Relaxed structures from a DFT study of Ru(OH)F4 adsorbed on Ru(0001)

They can include metastable forms and reference structures, such as a clean host or a free molecule. Learned potentials proposed many of the starting structures, and made any amorphous part.

A slab (F4HORu65), relaxed in rev-vdW-DF2 with the first 32 atoms held:
71
Lattice="10.8425 0 0 -5.4212 9.3898 0 0 0 22.5" pbc="T T F"
Ru 0 1.565 6
Ru 2.711 1.565 6
Ru 5.421 1.565 6
Ru 8.132 1.565 6
Ru -1.355 3.912 6
Ru 1.355 3.912 6
Ru 4.066 3.912 6
Ru 6.777 3.912 6
Ru -2.711 6.26 6
Ru 0 6.26 6
Ru 2.711 6.26 6
Ru 5.421 6.26 6
Ru -4.066 8.607 6
Ru -1.355 8.607 6
Ru 1.355 8.607 6
Ru 4.066 8.607 6
Ru 1.355 0.783 8.138
Ru 4.066 0.783 8.138
Ru 6.777 0.783 8.138
Ru 9.487 0.783 8.138
Ru 0 3.13 8.138
Ru 2.711 3.13 8.138
Ru 5.421 3.13 8.138
Ru 8.132 3.13 8.138
Ru -1.355 5.477 8.138
Ru 1.355 5.477 8.138
Ru 4.066 5.477 8.138
Ru 6.777 5.477 8.138
Ru -2.711 7.825 8.138
Ru 0 7.825 8.138
Ru 2.711 7.825 8.138
Ru 5.421 7.825 8.138
Ru 0.001 1.558 10.276
Ru 2.72 1.562 10.26
Ru 5.428 1.56 10.282
Ru 8.141 1.564 10.277
Ru -1.355 3.904 10.276
Ru 1.367 3.913 10.272
Ru 4.077 3.91 10.261
Ru 6.784 3.916 10.273
Ru -2.701 6.27 10.284
Ru 0.005 6.252 10.251
Ru 2.718 6.261 10.262
Ru 5.433 6.262 10.263
Ru -4.044 8.602 10.285
Ru -1.338 8.607 10.293
Ru 1.357 8.609 10.286
Ru 4.076 8.6 10.277
Ru 1.305 0.809 12.322
Ru 9.497 0.776 12.325
Ru 0.011 3.133 12.318
Ru 2.692 3.145 12.309
Ru 8.133 3.138 12.326
Ru 5.433 3.176 12.316
Ru -1.358 5.413 12.32
Ru 1.353 5.456 12.307
Ru 4.082 5.485 12.325
Ru 6.769 5.472 12.328
Ru 2.746 7.813 12.319
Ru 5.418 7.821 12.328
Ru 6.773 0.784 12.371
Ru 4.047 0.913 12.397
Ru 0.095 7.747 12.373
Ru -2.74 7.807 12.403
F 6.281 0.485 14.417
O 3.559 1.185 14.415
F 0.1 7.048 14.38
Ru -0.926 8.815 14.417
F -2.668 7.809 14.506
H 4.134 1.833 14.879
F -0.719 8.893 16.301

A slab (F4HORu65), relaxed in rev-vdW-DF2 with the first 32 atoms held:
71
Lattice="10.8425 0 0 -5.4212 9.3898 0 0 0 22.5" pbc="T T F"
Ru 0 1.565 6
Ru 2.711 1.565 6
Ru 5.421 1.565 6
Ru 8.132 1.565 6
Ru -1.355 3.912 6
Ru 1.355 3.912 6
Ru 4.066 3.912 6
Ru 6.777 3.912 6
Ru -2.711 6.26 6
Ru 0 6.26 6
Ru 2.711 6.26 6
Ru 5.421 6.26 6
Ru -4.066 8.607 6
Ru -1.355 8.607 6
Ru 1.355 8.607 6
Ru 4.066 8.607 6
Ru 1.355 0.783 8.138
Ru 4.066 0.783 8.138
Ru 6.777 0.783 8.138
Ru 9.487 0.783 8.138
Ru 0 3.13 8.138
Ru 2.711 3.13 8.138
Ru 5.421 3.13 8.138
Ru 8.132 3.13 8.138
Ru -1.355 5.477 8.138
Ru 1.355 5.477 8.138
Ru 4.066 5.477 8.138
Ru 6.777 5.477 8.138
Ru -2.711 7.825 8.138
Ru 0 7.825 8.138
Ru 2.711 7.825 8.138
Ru 5.421 7.825 8.138
Ru 0.002 1.563 10.28
Ru 2.723 1.554 10.277
Ru 5.426 1.557 10.292
Ru 8.137 1.572 10.287
Ru -1.359 3.904 10.283
Ru 1.365 3.909 10.271
Ru 4.071 3.905 10.263
Ru 6.784 3.909 10.28
Ru 0.001 6.236 10.252
Ru -2.7 6.257 10.293
Ru 2.717 6.257 10.269
Ru 5.431 6.26 10.265
Ru -4.051 8.604 10.275
Ru -1.352 8.605 10.268
Ru 1.374 8.616 10.251
Ru 4.074 8.601 10.27
Ru 1.297 0.818 12.326
Ru 9.499 0.778 12.325
Ru 0.01 3.12 12.323
Ru 2.696 3.142 12.324
Ru 8.125 3.134 12.338
Ru 5.428 3.163 12.326
Ru 1.376 5.491 12.316
Ru 4.079 5.47 12.327
Ru 6.755 5.46 12.33
Ru 0.097 7.769 12.281
Ru 2.711 7.806 12.313
Ru 5.406 7.834 12.321
Ru 6.779 0.766 12.378
Ru 4.05 0.864 12.399
Ru -1.338 5.486 12.38
Ru -2.783 7.799 12.384
F -0.899 6.255 14.322
F 6.282 0.008 14.38
Ru -1.051 8.438 14.362
O 3.893 0.963 14.478
F -2.951 7.834 14.475
H 4.668 1.425 14.873
F -0.74 8.247 16.22

A slab (F4HORu65), relaxed in rev-vdW-DF2 with the first 32 atoms held:
71
Lattice="10.8425 0 0 -5.4212 9.3898 0 0 0 22.5" pbc="T T F"
Ru 0 1.565 6
Ru 2.711 1.565 6
Ru 5.421 1.565 6
Ru 8.132 1.565 6
Ru -1.355 3.912 6
Ru 1.355 3.912 6
Ru 4.066 3.912 6
Ru 6.777 3.912 6
Ru -2.711 6.26 6
Ru 0 6.26 6
Ru 2.711 6.26 6
Ru 5.421 6.26 6
Ru -4.066 8.607 6
Ru -1.355 8.607 6
Ru 1.355 8.607 6
Ru 4.066 8.607 6
Ru 1.355 0.783 8.138
Ru 4.066 0.783 8.138
Ru 6.777 0.783 8.138
Ru 9.487 0.783 8.138
Ru 0 3.13 8.138
Ru 2.711 3.13 8.138
Ru 5.421 3.13 8.138
Ru 8.132 3.13 8.138
Ru -1.355 5.477 8.138
Ru 1.355 5.477 8.138
Ru 4.066 5.477 8.138
Ru 6.777 5.477 8.138
Ru -2.711 7.825 8.138
Ru 0 7.825 8.138
Ru 2.711 7.825 8.138
Ru 5.421 7.825 8.138
Ru 2.69 6.271 10.212
Ru 0.012 1.558 10.27
Ru 2.712 1.571 10.29
Ru 5.428 1.563 10.267
Ru 8.139 1.56 10.269
Ru -1.346 3.909 10.272
Ru 1.364 3.898 10.277
Ru 4.071 3.894 10.267
Ru 6.776 3.912 10.289
Ru -2.705 6.253 10.265
Ru 0.002 6.254 10.279
Ru 5.439 6.266 10.264
Ru -4.068 8.604 10.289
Ru -1.353 8.604 10.281
Ru 1.362 8.606 10.283
Ru 4.084 8.605 10.276
Ru 4.068 0.749 12.322
Ru 1.362 0.777 12.342
Ru 6.789 0.758 12.322
Ru 9.487 0.8 12.332
Ru -0.012 3.122 12.333
Ru 8.186 3.1 12.319
Ru -1.333 5.476 12.321
Ru 1.356 5.488 12.308
Ru 4.043 5.487 12.253
Ru -2.684 7.835 12.325
Ru -0.009 7.827 12.335
Ru 2.704 7.82 12.311
Ru 2.705 3.148 12.388
Ru 5.447 3.065 12.418
Ru 6.834 5.48 12.4
Ru 5.396 7.821 12.38
F 4.81 7.072 14.301
F 3.136 3.927 14.388
Ru 5.036 4.889 14.411
O 5.562 2.99 14.508
F 6.932 5.518 14.5
H 4.802 2.489 14.884
F 4.683 5.147 16.257

A slab (F4HORu65), relaxed in rev-vdW-DF2 with the first 32 atoms held:
71
Lattice="10.8425 0 0 -5.4212 9.3898 0 0 0 22.5" pbc="T T F"
Ru 0 1.565 6
Ru 2.711 1.565 6
Ru 5.421 1.565 6
Ru 8.132 1.565 6
Ru -1.355 3.912 6
Ru 1.355 3.912 6
Ru 4.066 3.912 6
Ru 6.777 3.912 6
Ru -2.711 6.26 6
Ru 0 6.26 6
Ru 2.711 6.26 6
Ru 5.421 6.26 6
Ru -4.066 8.607 6
Ru -1.355 8.607 6
Ru 1.355 8.607 6
Ru 4.066 8.607 6
Ru 1.355 0.783 8.138
Ru 4.066 0.783 8.138
Ru 6.777 0.783 8.138
Ru 9.487 0.783 8.138
Ru 0 3.13 8.138
Ru 2.711 3.13 8.138
Ru 5.421 3.13 8.138
Ru 8.132 3.13 8.138
Ru -1.355 5.477 8.138
Ru 1.355 5.477 8.138
Ru 4.066 5.477 8.138
Ru 6.777 5.477 8.138
Ru -2.711 7.825 8.138
Ru 0 7.825 8.138
Ru 2.711 7.825 8.138
Ru 5.421 7.825 8.138
Ru 2.716 1.559 10.248
Ru 0.004 1.567 10.262
Ru 5.421 1.579 10.287
Ru 8.133 1.565 10.261
Ru -1.351 3.906 10.277
Ru 1.364 3.912 10.289
Ru 4.061 3.914 10.298
Ru 6.766 3.906 10.286
Ru -2.698 6.254 10.274
Ru 0.005 6.257 10.273
Ru 2.714 6.254 10.286
Ru 5.43 6.257 10.252
Ru -4.066 8.607 10.268
Ru -1.343 8.599 10.273
Ru 1.363 8.608 10.276
Ru 4.068 8.604 10.261
Ru 4.067 0.717 12.318
Ru 1.354 0.759 12.307
Ru 6.784 0.778 12.326
Ru 9.477 0.789 12.326
Ru -0.032 3.108 12.323
Ru 8.141 3.124 12.328
Ru -1.363 5.472 12.324
Ru 6.836 5.508 12.32
Ru -2.711 7.827 12.32
Ru 0.003 7.837 12.325
Ru 5.448 7.84 12.307
Ru 2.707 7.867 12.321
Ru 2.62 3.04 12.378
Ru 5.451 3.118 12.427
Ru 1.363 5.473 12.376
Ru 4.095 5.609 12.369
F 2.675 2.394 14.421
Ru 3.65 4.153 14.408
F 1.819 5.206 14.399
F 4.535 5.957 14.408
O 5.42 3.223 14.51
H 5.325 2.351 14.947
F 3.473 4.222 16.292
